Relaxed surfaces of KOsF6 (R-3)

Miller indices refer to the conventional cell with roughly a = 7.5 Å, c = 7.5 Å. A slab's termination, or an adsorbate's site, needn't be the most stable one. Unless it was free, the lattice is the bulk crystal's, which may come from another functional.

A (11-20) slab (36 F, 6 K and 6 Os atoms), relaxed in r2SCAN+rVV10:
48
Lattice="6.4048 0 0 -1.9458 9.5247 0 0 0 25.8101" pbc="T T F"
F 2.051 1.323 7.776
F 1.078 6.085 7.776
F 2.919 3.876 8.126
F 1.946 8.638 8.126
F 4.519 1.934 8.793
F 3.547 6.696 8.793
Os 2.717 2.349 9.197
Os 1.745 7.111 9.197
K 5.416 4.757 9.33
K 4.443 9.519 9.33
F 0.912 2.775 9.592
F -0.061 7.537 9.592
F 2.541 0.816 10.299
F 1.568 5.578 10.299
F 3.346 3.38 10.663
F 2.373 8.142 10.663
F 5.321 1.366 11.43
F 4.349 6.128 11.43
F -0.349 3.946 11.859
F -1.322 8.709 11.859
F 1.322 2.03 12.497
F 0.349 6.793 12.497
K 3.202 0 12.905
Os -0.486 2.381 12.905
K 2.23 4.762 12.905
Os -1.459 7.144 12.905
F 4.11 2.732 13.313
F 3.137 7.494 13.313
F 5.781 0.816 13.951
F 4.808 5.578 13.951
F 0.111 3.396 14.38
F -0.862 8.159 14.38
F 2.086 1.383 15.147
F 1.113 6.145 15.147
F 2.891 3.947 15.511
F 1.918 8.709 15.511
F 4.52 1.987 16.218
F 3.547 6.75 16.218
K 0.016 0.006 16.48
K -0.957 4.768 16.48
Os 2.714 2.414 16.613
Os 1.742 7.176 16.613
F 0.912 2.828 17.017
F -0.06 7.591 17.017
F 2.513 0.887 17.684
F 1.54 5.649 17.684
F 3.381 3.439 18.034
F 2.408 8.202 18.034

A (14-50) slab (96 F, 16 K and 16 Os atoms), relaxed in r2SCAN+rVV10 with the first 64 atoms held:
128
Lattice="12.1651 0 0 -5.7197 13.2676 0 0 0 27.9406" pbc="T T F"
F 5.016 4.701 11.81
F 0.963 5.743 11.781
F 2.156 11.335 11.81
F -1.897 12.377 11.781
F 0.077 0.117 11.926
K 8.281 0.948 11.897
F 4.319 1.778 11.868
Os 6.851 4.265 11.897
F -2.783 6.751 11.926
K 5.421 7.581 11.897
F 1.459 8.412 11.868
Os 3.991 10.898 11.897
F 0.573 2.786 12.013
F 8.686 3.828 11.984
F -2.287 9.42 12.013
F 5.826 10.462 11.984
F 10.586 1.858 13.192
F 6.534 2.9 13.163
F 7.727 8.492 13.192
F 3.674 9.534 13.163
Os 0.256 1.422 13.279
F 2.788 3.908 13.308
K -1.174 4.738 13.279
F 7.03 5.569 13.25
Os -2.604 8.055 13.279
F -0.072 10.541 13.308
K -4.034 11.372 13.279
F 4.17 12.203 13.25
F 2.091 0.985 13.366
F 3.284 6.577 13.395
F -0.769 7.619 13.366
F 0.424 13.21 13.395
F 12.104 0.057 14.545
F 9.244 6.691 14.545
F 0.435 2.726 14.632
F 1.132 5.649 14.574
F -2.425 9.36 14.632
F -1.728 12.283 14.574
F 8.358 1.065 14.69
K 4.397 1.895 14.661
F 4.801 4.776 14.748
Os 2.967 5.212 14.661
F 5.498 7.698 14.69
K 1.537 8.529 14.661
F 1.942 11.409 14.748
Os 0.107 11.846 14.661
F 8.854 3.734 14.777
F 5.994 10.367 14.777
F 2.649 3.848 15.927
F -0.211 10.482 15.927
Os 8.537 2.369 16.043
F 6.702 2.806 15.956
K 7.107 5.686 16.043
F 3.145 6.517 16.014
Os 5.677 9.003 16.043
F 3.842 9.44 15.956
K 4.247 12.32 16.043
F 0.285 13.151 16.014
F 10.372 1.933 16.131
F -1.096 4.855 16.072
F 7.512 8.566 16.131
F -3.956 11.489 16.072
F 2.259 0.891 16.16
F -0.6 7.524 16.16
F 10.615 1.986 7.748
F 7.755 8.62 7.748
F -1.095 4.679 7.864
F -3.955 11.313 7.864
F 8.938 3.745 8.999
F 6.078 10.379 8.999
Os -1.405 3.294 9.09
Os -4.265 9.928 9.09
F 4.439 1.836 9.248
F 0.439 2.84 9.2
F 1.188 5.785 9.173
F 1.579 8.47 9.248
F -2.421 9.474 9.2
F -1.672 12.419 9.173
K 9.324 6.584 9.254
K 6.464 13.217 9.254
F 10.4 1.9 10.337
F 7.54 8.534 10.337
F 2.321 0.874 10.378
F -0.539 7.508 10.378
Os 4.17 0.47 10.503
F -1.234 4.577 10.479
Os 1.31 7.103 10.503
F -4.094 11.211 10.479
F 6.013 0.051 10.61
F 6.671 2.96 10.565
K 2.658 3.753 10.595
F 7.145 5.63 10.615
F 3.153 6.685 10.61
F 3.811 9.594 10.565
K -0.202 10.387 10.595
F 4.285 12.264 10.615
F 8.243 1.004 17.326
K 0.565 2.881 17.346
F -2.79 6.583 17.33
F 5.383 7.638 17.326
K -2.295 9.514 17.346
F -5.65 13.216 17.33
F 8.717 3.673 17.376
Os -0.947 6.164 17.438
F 5.857 10.307 17.376
Os -3.807 12.798 17.438
F 4.457 2.057 17.462
F 1.597 8.691 17.462
F 4.988 4.733 17.604
F 0.902 5.759 17.563
F 2.128 11.367 17.604
F -1.958 12.393 17.563
K 6.063 0.05 18.686
F 2.784 3.794 18.741
F -1.216 4.798 18.693
K 3.204 6.684 18.686
F -0.076 10.428 18.741
F -4.076 11.432 18.693
F 2.035 0.849 18.767
F -0.825 7.482 18.767
F 6.449 2.888 18.941
Os 4.628 3.34 18.851
F 3.59 9.522 18.941
Os 1.768 9.974 18.851
F 4.318 1.955 20.077
F 1.458 8.589 20.077
F 4.773 4.648 20.193
F 1.913 11.282 20.193

A (10-10) slab (60 F, 10 K and 10 Os atoms), relaxed in r2SCAN+rVV10 with the first 28 atoms held:
80
Lattice="7.3133 0 0 0 14.448 0 0 0 26.9192" pbc="T T F"
F 2.188 2.331 11.72
F 2.188 9.555 11.72
F 0.413 7.147 12.002
F 0.413 14.371 12.002
F 4.712 2.331 12.434
F 6.258 4.893 12.374
F 4.712 9.555 12.434
F 6.258 12.117 12.374
F 3.244 0.077 12.806
F 3.244 7.301 12.806
F 1.468 4.893 13.088
F 1.468 12.117 13.088
K 0 2.408 13.46
Os 0 6.02 13.46
K 0 9.632 13.46
Os 0 13.244 13.46
F 5.845 7.147 13.831
F 5.845 14.371 13.831
F 4.069 4.739 14.113
F 4.069 11.963 14.113
F 2.601 2.485 14.485
F 1.056 7.147 14.546
F 2.601 9.709 14.485
F 1.056 14.371 14.546
F 6.901 4.893 14.917
F 6.901 12.117 14.917
F 5.125 2.485 15.2
F 5.125 9.709 15.2
F 0.375 4.794 7.774
F 0.375 12.018 7.774
F 6.264 2.494 8.139
F 6.264 9.718 8.139
F 1.442 2.51 8.832
F 1.442 9.734 8.832
Os 7.299 3.638 9.204
Os 7.299 10.862 9.204
K 0.034 0.041 9.35
K 0.034 7.265 9.35
F 5.828 4.776 9.595
F 5.828 12 9.595
F 4.071 2.347 9.911
F 4.071 9.571 9.911
F 2.612 0.081 10.237
F 2.612 7.305 10.237
F 1.08 4.771 10.276
F 1.08 11.995 10.276
F 6.906 2.515 10.684
F 6.906 9.739 10.684
F 5.12 0.08 10.933
F 5.12 7.304 10.933
Os 3.657 1.213 11.34
Os 3.657 8.437 11.34
K 3.664 4.804 11.379
K 3.664 12.028 11.379
K 3.649 0.012 15.541
K 3.649 7.236 15.541
Os 3.656 3.603 15.579
Os 3.656 10.827 15.579
F 2.193 4.736 15.986
F 2.193 11.96 15.986
F 0.408 2.301 16.235
F 0.408 9.525 16.235
F 6.234 0.045 16.644
F 6.234 7.269 16.644
F 4.701 4.735 16.683
F 4.701 11.959 16.683
F 3.242 2.469 17.008
F 3.242 9.693 17.008
F 1.486 0.04 17.324
F 1.486 7.264 17.324
K 7.279 4.775 17.57
K 7.279 11.999 17.57
Os 0.014 1.178 17.715
Os 0.014 8.402 17.715
F 5.871 2.306 18.087
F 5.871 9.53 18.087
F 1.05 2.322 18.78
F 1.05 9.546 18.78
F 6.938 0.022 19.145
F 6.938 7.246 19.145

A (01-12) slab (48 F, 8 K and 8 Os atoms), relaxed in r2SCAN+rVV10:
64
Lattice="7.3133 0 0 0 9.7214 0 0 0 28.3752" pbc="T T F"
F 0.393 3.584 7.762
F 0.393 8.444 7.762
F 5.784 0.339 8.684
F 5.784 5.2 8.684
F 1.132 0.934 9.011
F 1.132 5.794 9.011
Os 7.304 4.35 9.412
Os 7.304 9.21 9.412
K 3.666 1.952 9.598
K 3.666 6.813 9.598
F 6.22 2.864 9.886
F 6.22 7.725 9.887
F 1.466 3.459 10.214
F 1.466 8.32 10.214
F 4.042 4.299 10.929
F 4.042 9.16 10.929
F 6.91 0.213 11.128
F 6.91 5.073 11.128
F 2.184 1.019 11.862
F 2.184 5.879 11.862
F 4.705 1.632 12.204
F 4.705 6.493 12.204
K 7.303 2.577 12.546
K 7.303 7.437 12.546
Os 3.65 0.129 12.649
Os 3.65 4.99 12.649
F 2.597 3.486 13.079
F 2.597 8.347 13.079
F 5.125 4.103 13.421
F 5.125 8.964 13.421
F 0.404 0.082 14.022
F 0.404 4.942 14.022
F 3.252 0.826 14.353
F 3.252 5.687 14.353
F 5.845 1.665 14.954
F 5.845 6.526 14.954
F 1.06 2.282 15.296
F 1.06 7.143 15.296
Os 0.006 0.779 15.726
Os 0.006 5.64 15.726
K 3.667 3.192 15.829
K 3.667 8.053 15.829
F 6.265 4.137 16.172
F 6.265 8.997 16.172
F 1.473 4.75 16.513
F 1.473 9.611 16.513
F 4.06 0.695 17.248
F 4.06 5.556 17.248
F 6.928 1.47 17.446
F 6.928 6.33 17.446
F 2.19 2.31 18.161
F 2.19 7.171 18.161
F 4.75 2.904 18.489
F 4.75 7.765 18.489
K 7.304 3.817 18.777
K 7.304 8.677 18.777
Os 3.666 1.419 18.963
Os 3.666 6.28 18.963
F 2.525 4.835 19.364
F 2.525 9.696 19.364
F 5.186 0.569 19.691
F 5.186 5.43 19.691
F 3.264 2.185 20.613
F 3.264 7.046 20.613

A (10-11) slab (36 F, 6 K and 6 Os atoms), relaxed in r2SCAN+rVV10:
48
Lattice="6.4048 0 0 0 7.3133 0 0 0 29.8471" pbc="T T F"
K 6.397 0.061 8.158
F 5.867 2.602 8.515
F 2.59 6.346 8.59
F 5.371 5.146 9.032
F 2.103 1.469 9.185
F 4.533 0.447 9.837
F 1.294 4.108 9.794
Os 5.896 3.664 10.089
Os 2.729 0.012 10.2
F 4.102 3.233 10.442
F 0.931 6.889 10.585
F 0.075 2.191 11.124
F 3.358 5.851 11.191
F 5.975 4.716 11.655
F 2.868 1.045 11.771
K 2.225 3.661 12.48
K 5.433 0.003 12.588
F 4.804 2.603 13.363
F 1.622 6.253 13.366
F 1.143 1.465 13.894
F 4.336 5.128 13.909
F 3.553 0.415 14.582
F 0.344 4.07 14.552
Os 1.743 0 14.924
Os 4.946 3.657 14.924
F 3.142 3.243 15.295
F 6.338 6.898 15.265
F 5.555 2.186 15.938
F 2.343 5.849 15.953
F 1.864 1.06 16.481
F 5.087 4.71 16.484
K 4.458 7.31 17.259
K 1.261 3.652 17.367
F 0.618 6.268 18.076
F 3.916 2.597 18.192
F 0.129 1.462 18.656
F 3.411 5.122 18.723
F 2.555 0.424 19.262
F 5.789 4.081 19.405
Os 0.757 7.301 19.647
Os 3.995 3.65 19.758
F 5.358 6.866 20.01
F 2.192 3.205 20.054
F 1.383 5.844 20.662
F 4.52 2.167 20.815
F 0.896 0.968 21.257
F 4.024 4.712 21.332
K 3.494 7.253 21.689

A (11-20) slab (60 F, 10 K and 10 Os atoms), relaxed in r2SCAN+rVV10 with the first 28 atoms held:
80
Lattice="6.4048 0 0 -1.9458 9.5247 0 0 0 33.1233" pbc="T T F"
F 4.11 2.734 13.318
F 3.137 7.496 13.318
F 5.787 0.821 13.961
F 4.814 5.584 13.961
F 0.116 3.403 14.373
F -0.856 8.166 14.373
F 2.113 1.359 15.093
F 1.14 6.121 15.093
F 2.848 3.941 15.506
F 1.875 8.703 15.506
F 4.524 2.029 16.149
F 3.551 6.791 16.149
K 0 0 16.562
Os 2.716 2.381 16.562
K -0.973 4.762 16.562
Os 1.743 7.144 16.562
F 0.908 2.734 16.974
F -0.065 7.496 16.974
F 2.584 0.821 17.617
F 1.611 5.584 17.617
F 3.319 3.403 18.03
F 2.346 8.166 18.03
F 5.315 1.359 18.75
F 4.343 6.121 18.75
F -0.355 3.941 19.163
F -1.328 8.703 19.163
F 1.322 2.029 19.806
F 0.349 6.791 19.806
F 2.052 1.331 7.765
F 1.079 6.094 7.765
F 2.922 3.883 8.122
F 1.949 8.645 8.122
F 4.521 1.939 8.787
F 3.548 6.702 8.787
Os 2.719 2.354 9.189
Os 1.746 7.116 9.189
K 6.389 0.001 9.332
K 5.416 4.764 9.332
F 0.914 2.78 9.585
F -0.059 7.543 9.585
F 2.541 0.818 10.288
F 1.568 5.58 10.288
F 3.347 3.381 10.657
F 2.375 8.143 10.657
F 5.316 1.362 11.436
F 4.343 6.124 11.436
F -0.354 3.943 11.854
F -1.327 8.705 11.854
F 1.32 2.03 12.489
F 0.347 6.792 12.489
Os -0.487 2.381 12.908
K 2.234 4.755 12.869
Os -1.459 7.144 12.908
K 1.262 9.517 12.869
Os -0.486 2.381 20.215
Os -1.459 7.143 20.215
K 3.197 0.007 20.254
K 2.225 4.77 20.254
F 4.112 2.733 20.634
F 3.139 7.495 20.634
F 5.786 0.82 21.27
F 4.813 5.582 21.27
F 0.116 3.401 21.687
F -0.857 8.163 21.687
F 2.084 1.381 22.466
F 1.112 6.144 22.466
F 2.891 3.944 22.836
F 1.918 8.707 22.836
F 4.518 1.982 23.539
F 3.545 6.744 23.539
K -0.957 4.761 23.791
K -1.93 9.523 23.791
Os 2.713 2.409 23.934
Os 1.74 7.171 23.934
F 0.911 2.823 24.336
F -0.062 7.586 24.336
F 2.51 0.88 25.001
F 1.537 5.642 25.001
F 3.38 3.431 25.358
F 2.407 8.193 25.358
